Relaxed structures: C2/m Hf2Te(001) on I4/mmm HfH2(101)

4 cells of Hf2Te(001) on 12 of HfH2(101), with [130] along [11-1]; the film is strained by +3.8% and −2.7% in the plane and +0.1% along its normal. The learned potential PET-MAD placed the film on the substrate, for up to three pairs of terminations. DFT then relaxed up to 6 Å on each side of the interface, with the rest of the substrate held and the rest of the film rigid, and the same atoms of each slab alone.

The interface (96 H, 112 Hf and 32 Te atoms), relaxed in r2SCAN+rVV10:
240
Lattice="-9.7646 0 0 -0.804 -11.7026 0 0 0 43.2" pbc="T T F"
H -9.579 -10.287 7.005
H -6.324 -10.287 7.005
H -3.069 -10.287 7.005
H -7.751 -7.361 7.005
H -4.496 -7.361 7.005
H -1.241 -7.361 7.005
H -9.177 -4.435 7.005
H -5.922 -4.435 7.005
H -2.667 -4.435 7.005
H -7.349 -1.51 7.005
H -4.094 -1.51 7.005
H -0.839 -1.51 7.005
Hf -7.924 -9.292 7.816
Hf -4.669 -9.292 7.816
Hf -1.414 -9.292 7.816
Hf -9.351 -6.366 7.816
Hf -6.096 -6.366 7.816
Hf -2.841 -6.366 7.816
Hf -7.522 -3.441 7.816
Hf -4.267 -3.441 7.816
Hf -1.012 -3.441 7.816
Hf -8.949 -0.515 7.816
Hf -5.694 -0.515 7.816
Hf -2.439 -0.515 7.816
H -8.144 -11.191 8.502
H -4.889 -11.191 8.502
H -1.634 -11.191 8.502
H -9.57 -8.266 8.502
H -6.315 -8.266 8.502
H -3.06 -8.266 8.502
H -7.742 -5.34 8.502
H -4.487 -5.34 8.502
H -1.232 -5.34 8.502
H -9.168 -2.415 8.502
H -5.913 -2.415 8.502
H -2.658 -2.415 8.502
H -8.155 -9.146 9.832
H -4.9 -9.146 9.832
H -1.645 -9.146 9.832
H -9.582 -6.221 9.832
H -6.327 -6.221 9.832
H -3.072 -6.221 9.832
H -7.753 -3.295 9.832
H -4.498 -3.295 9.832
H -1.243 -3.295 9.832
H -9.18 -0.369 9.832
H -5.925 -0.369 9.832
H -2.67 -0.369 9.832
Hf -8.358 -11.054 10.569
Hf -5.103 -11.054 10.569
Hf -1.848 -11.054 10.569
Hf -9.784 -8.129 10.569
Hf -6.529 -8.129 10.569
Hf -3.275 -8.129 10.569
Hf -7.956 -5.203 10.569
Hf -4.701 -5.203 10.569
Hf -1.446 -5.203 10.569
Hf -9.382 -2.277 10.569
Hf -6.127 -2.277 10.569
Hf -2.873 -2.277 10.569
H -9.981 -10.038 11.238
H -6.726 -10.038 11.238
H -3.471 -10.038 11.238
H -8.152 -7.113 11.238
H -4.897 -7.113 11.238
H -1.643 -7.113 11.238
H -9.579 -4.187 11.238
H -6.324 -4.187 11.238
H -3.069 -4.187 11.238
H -7.75 -1.261 11.238
H -4.495 -1.261 11.238
H -1.241 -1.261 11.238
H -8.556 -10.908 12.6
H -5.295 -10.935 12.593
H -2.049 -10.916 12.585
H -9.986 -7.983 12.586
H -6.71 -7.997 12.59
H -3.459 -7.991 12.592
H -4.88 -5.068 12.602
H -1.659 -5.059 12.596
H -8.141 -5.049 12.585
H -9.577 -2.127 12.581
H -6.319 -2.137 12.606
H -3.079 -2.143 12.598
Hf -10.196 -9.885 13.249
Hf -8.355 -6.964 13.227
Hf -9.806 -4.036 13.24
Hf -6.926 -9.91 13.268
Hf -3.684 -9.893 13.266
Hf -5.083 -6.965 13.275
Hf -1.844 -6.957 13.275
Hf -6.501 -4.038 13.274
Hf -3.277 -4.036 13.305
Hf -7.952 -1.104 13.264
Hf -4.708 -1.128 13.307
Hf -1.465 -1.119 13.261
H -8.542 -8.888 13.919
H -6.701 -5.971 13.935
H -9.964 -5.948 13.934
H -8.13 -3.035 13.903
H -5.295 -8.89 13.958
H -2.034 -8.863 13.975
H -3.447 -5.941 14.026
H -1.645 -3.023 13.959
H -9.574 -0.088 13.961
H -6.323 -0.121 14.03
H -3.076 -0.111 13.952
H -4.889 -3.039 14.058
H -8.519 -6.879 15.232
H -7.098 -9.858 15.265
H -10.318 -9.774 15.315
H -3.767 -9.711 15.298
H -5.161 -6.886 15.319
H -1.915 -6.802 15.341
H -6.593 -3.998 15.316
H -9.968 -3.854 15.296
H -3.361 -3.929 15.331
H -4.84 -1.069 15.317
H -8.082 -1.025 15.297
H -1.595 -0.893 15.318
Hf -8.246 -2.954 15.877
Hf -10.504 -11.664 15.955
Hf -4.069 -11.58 15.976
Hf -8.683 -8.803 15.973
Hf -5.451 -8.807 15.986
Hf -2.139 -8.707 15.959
Hf -6.836 -5.952 15.957
Hf -10.054 -5.732 15.978
Hf -1.819 -2.734 16.013
Hf -3.536 -5.855 16.069
Hf -6.473 -0.119 16.136
Hf -4.986 -3.036 16.19
H -5.705 -10.718 16.427
H -7.035 -7.852 16.404
H -8.337 -4.845 16.365
H -9.764 -1.896 16.494
H -2.295 -10.619 16.643
H -3.763 -7.787 16.671
H -5.222 -4.99 16.701
H -6.665 -2.075 16.713
H -8.845 -10.699 16.825
H -10.245 -7.724 16.761
H -1.903 -4.723 16.766
H -3.473 -1.752 16.777
Hf -9.538 -7.118 18.637
Te -4.533 -10.048 18.683
Hf -7.539 -9.713 18.721
Te -9.061 -4.203 18.723
Hf -2.268 -4.02 18.688
Te -1.363 -1.254 18.687
Hf -4.27 -1.18 18.676
Te -6.624 -6.978 18.818
Te -7.162 -0.8 19.331
Te -2.739 -6.746 19.369
Te -5.072 -3.792 19.388
Te -10.36 -9.706 19.479
Hf -2.831 -11.054 20.866
Hf -4.974 -8.109 20.872
Hf -7.311 -5.162 20.893
Hf -9.51 -2.305 20.877
Hf -5.968 -11.012 21.216
Hf -0.713 -5.234 21.234
Hf -2.939 -2.305 21.232
Hf -8.198 -8.143 21.255
Hf -9.101 -11.097 21.687
Hf -1.585 -8.143 21.707
Hf -3.827 -5.215 21.664
Hf -6.082 -2.256 21.654
Hf -3.869 -9.523 23.217
Hf -6.109 -6.598 23.217
Hf -8.349 -3.672 23.217
Hf -0.825 -0.747 23.217
Hf -7.033 -9.564 23.637
Hf -9.273 -6.639 23.637
Hf -1.748 -3.713 23.637
Hf -3.989 -0.787 23.637
Hf -10.216 -9.618 24.068
Hf -2.692 -6.693 24.068
Hf -4.932 -3.767 24.068
Hf -7.172 -0.841 24.068
Te -2.741 -10.985 25.49
Te -4.981 -8.059 25.49
Te -7.221 -5.134 25.49
Te -9.461 -2.208 25.49
Hf -5.587 -10.767 26.197
Te -8.507 -10.622 26.177
Hf -7.827 -7.841 26.197
Te -0.983 -7.697 26.177
Hf -10.067 -4.916 26.197
Te -3.223 -4.771 26.177
Hf -2.542 -1.99 26.197
Te -5.463 -1.845 26.177
Te -4.544 -10.062 28.791
Hf -7.463 -9.915 28.77
Te -6.784 -7.137 28.791
Hf -9.703 -6.989 28.77
Te -9.024 -4.211 28.791
Hf -2.178 -4.064 28.77
Te -1.5 -1.286 28.791
Hf -4.418 -1.138 28.77
Te -10.308 -9.697 29.475
Te -2.783 -6.771 29.475
Te -5.023 -3.846 29.475
Te -7.263 -0.92 29.475
Hf -2.824 -11.063 30.898
Hf -5.065 -8.137 30.898
Hf -7.305 -5.212 30.898
Hf -9.545 -2.286 30.898
Hf -6.014 -11.128 31.335
Hf -8.254 -8.202 31.335
Hf -0.73 -5.277 31.335
Hf -2.97 -2.351 31.335
Hf -9.182 -11.167 31.75
Hf -1.657 -8.241 31.75
Hf -3.897 -5.315 31.75
Hf -6.138 -2.39 31.75
Hf -3.897 -9.575 33.272
Hf -6.137 -6.649 33.272
Hf -8.378 -3.724 33.272
Hf -0.853 -0.798 33.272
Hf -7.057 -9.611 33.669
Hf -9.297 -6.686 33.669
Hf -1.772 -3.76 33.669
Hf -4.013 -0.834 33.669
Hf -10.221 -9.621 34.129
Hf -2.696 -6.696 34.129
Hf -4.936 -3.77 34.129
Hf -7.176 -0.844 34.129
Te -2.739 -10.989 35.604
Te -4.979 -8.064 35.604
Te -7.219 -5.138 35.604
Te -9.459 -2.212 35.604
Hf -5.62 -10.823 35.929
Hf -7.86 -7.898 35.929
Hf -10.1 -4.972 35.929
Hf -2.575 -2.046 35.929
Te -8.466 -10.64 36.327
Te -0.942 -7.714 36.327
Te -3.182 -4.788 36.327
Te -5.422 -1.863 36.327

The strained slab of C2/m Hf2Te(001) alone (64 Hf and 32 Te atoms), relaxed in r2SCAN+rVV10:
96
Lattice="-9.7646 0 0 -0.804 -11.7026 0 0 0 30.72" pbc="T T F"
Te -4.572 -10.062 6.52
Te -6.809 -7.134 6.52
Te -9.053 -4.21 6.519
Te -1.524 -1.283 6.52
Hf -7.45 -9.89 6.851
Hf -9.686 -6.969 6.852
Hf -2.166 -4.039 6.851
Hf -4.402 -1.118 6.852
Te -10.327 -9.721 7.252
Te -2.8 -6.794 7.251
Te -5.042 -3.87 7.252
Te -7.28 -0.943 7.251
Hf -2.853 -11.097 8.722
Hf -5.092 -8.172 8.722
Hf -7.334 -5.246 8.722
Hf -9.572 -2.321 8.722
Hf -6.014 -11.123 9.135
Hf -8.253 -8.198 9.136
Hf -0.73 -5.272 9.135
Hf -2.969 -2.347 9.136
Hf -9.131 -11.117 9.544
Hf -1.607 -8.19 9.544
Hf -3.847 -5.266 9.544
Hf -6.087 -2.339 9.544
Hf -3.821 -9.51 11.093
Hf -6.061 -6.585 11.093
Hf -8.302 -3.659 11.093
Hf -0.777 -0.733 11.093
Hf -6.985 -9.551 11.513
Hf -9.225 -6.625 11.513
Hf -1.701 -3.7 11.513
Hf -3.941 -0.774 11.513
Hf -10.168 -9.605 11.944
Hf -2.644 -6.679 11.944
Hf -4.884 -3.754 11.944
Hf -7.124 -0.828 11.944
Te -2.693 -10.972 13.366
Te -4.933 -8.046 13.366
Te -7.173 -5.12 13.366
Te -9.413 -2.195 13.366
Hf -5.539 -10.754 14.073
Te -8.459 -10.609 14.054
Hf -7.779 -7.828 14.073
Te -0.935 -7.684 14.054
Hf -10.019 -4.902 14.073
Te -3.175 -4.758 14.054
Hf -2.495 -1.977 14.073
Te -5.415 -1.832 14.054
Hf -7.415 -9.902 16.646
Hf -9.655 -6.976 16.646
Hf -2.13 -4.051 16.646
Hf -4.371 -1.125 16.646
Te -4.496 -10.049 16.667
Te -6.736 -7.123 16.667
Te -8.977 -4.198 16.667
Te -1.452 -1.272 16.667
Te -10.26 -9.684 17.351
Te -2.735 -6.758 17.351
Te -4.976 -3.832 17.351
Te -7.216 -0.907 17.351
Hf -2.776 -11.05 18.774
Hf -5.017 -8.124 18.774
Hf -7.257 -5.199 18.774
Hf -9.497 -2.273 18.774
Hf -5.966 -11.114 19.211
Hf -8.206 -8.189 19.211
Hf -0.682 -5.263 19.211
Hf -2.922 -2.338 19.211
Hf -9.134 -11.153 19.626
Hf -1.609 -8.228 19.626
Hf -3.849 -5.302 19.626
Hf -6.09 -2.376 19.626
Hf -3.849 -9.562 21.148
Hf -6.09 -6.636 21.148
Hf -8.33 -3.71 21.148
Hf -0.805 -0.785 21.148
Hf -7.009 -9.598 21.545
Hf -9.249 -6.672 21.545
Hf -1.725 -3.747 21.545
Hf -3.965 -0.821 21.545
Hf -10.173 -9.608 22.005
Hf -2.648 -6.682 22.005
Hf -4.888 -3.757 22.005
Hf -7.129 -0.831 22.005
Te -2.691 -10.976 23.48
Te -4.931 -8.05 23.48
Te -7.171 -5.125 23.48
Te -9.411 -2.199 23.48
Hf -5.572 -10.81 23.805
Hf -7.812 -7.885 23.805
Hf -10.052 -4.959 23.805
Hf -2.527 -2.033 23.805
Te -8.418 -10.626 24.203
Te -0.894 -7.701 24.203
Te -3.134 -4.775 24.203
Te -5.374 -1.849 24.203
